Relaxed crystal structures

Pd3S2 (R32), relaxed in r2SCAN:
{"group": "R32", "cell": {"a": 6.17, "c": 7.815}, "sites": [["Pd", "9e", 0.2578, 0, 0.5], ["S", "6c", 0, 0, 0.2591]]}

Pd7S8 (P-4), relaxed in r2SCAN:
{"group": "P-4", "cell": {"a": 6.464, "c": 6.628}, "sites": [["Pd", "1b", 0, 0, 0.5], ["Pd", "2g", 0, 0.5, 0.757], ["Pd", "4h", 0.4623, 0.2718, 0.7535], ["S", "4h", 0.1975, 0.3114, 0.9869], ["S", "4h", 0.1889, 0.3108, 0.5181]]}

Pd3S (Cmcm), relaxed in LDA:
{"group": "Cmcm", "cell": {"a": 7.258, "b": 5.297, "c": 6.14}, "sites": [["Pd", "4a", 0, 0, 0], ["Pd", "8g", 0.3045, 0.1578, 0.25], ["S", "4c", 0, 0.3157, 0.25]]}

Pd2S (P4/mmm), relaxed in r2SCAN:
{"group": "P4/mmm", "cell": {"a": 3.939, "c": 3.14}, "sites": [["Pd", "2e", 0, 0.5, 0.5], ["S", "1a", 0, 0, 0]]}

Pd2S (Pn-3m), relaxed in r2SCAN:
{"group": "Pn-3m", "origin": 2, "cell": {"a": 5.081}, "sites": [["Pd", "4b", 0, 0, 0], ["S", "2a", 0.25, 0.25, 0.25]]}

PdS2 (Pnnm), relaxed in r2SCAN:
{"group": "Pnnm", "cell": {"a": 4.827, "b": 5.752, "c": 3.842}, "sites": [["Pd", "2a", 0, 0, 0], ["S", "4g", 0.1715, 0.3977, 0]]}

Pd9S8 (Fm-3m), relaxed in LDA:
{"group": "Fm-3m", "cell": {"a": 10.606}, "sites": [["Pd", "4b", 0.5, 0.5, 0.5], ["Pd", "32f", 0.1286, 0.1286, 0.1286], ["S", "8c", 0.25, 0.25, 0.25], ["S", "24e", 0.2627, 0, 0]]}

PdS (P63/mmc), relaxed in r2SCAN:
{"group": "P6_3/mmc", "cell": {"a": 3.604, "c": 5.773}, "sites": [["Pd", "2a", 0, 0, 0], ["S", "2c", "1/3", "2/3", 0.25]]}
